Relaxed crystal structures

GeWO4 (Cmmm), relaxed in r2SCAN+U:
{"group": "Cmmm", "cell": {"a": 6.477, "b": 6.606, "c": 2.922}, "sites": [["W", "2a", 0, 0, 0], ["Ge", "2c", 0.5, 0, 0.5], ["O", "4g", 0.3096, 0, 0], ["O", "4j", 0, 0.2174, 0.5]]}

ZrWO4 (C2/m), relaxed in r2SCAN+U:
{"group": "C2/m", "cell": {"a": 6.747, "b": 6.713, "c": 3.264, "beta": 91.27}, "sites": [["Zr", "2a", 0, 0, 0], ["W", "2d", 0, 0.5, 0.5], ["O", "4h", 0, 0.1978, 0.5], ["O", "4i", 0.3125, 0, 0.0107]]}

RuWO4 (Cmmm), relaxed in r2SCAN+U:
{"group": "Cmmm", "cell": {"a": 6.406, "b": 6.499, "c": 3.181}, "sites": [["W", "2a", 0, 0, 0], ["Ru", "2c", 0.5, 0, 0.5], ["O", "4g", 0.3, 0, 0], ["O", "4j", 0, 0.1909, 0.5]]}

TiWO4 (Cmmm), relaxed in r2SCAN+U:
{"group": "Cmmm", "cell": {"a": 6.566, "b": 6.679, "c": 3.022}, "sites": [["W", "2a", 0, 0, 0], ["Ti", "2c", 0.5, 0, 0.5], ["O", "4g", 0.305, 0, 0], ["O", "4j", 0, 0.2088, 0.5]]}
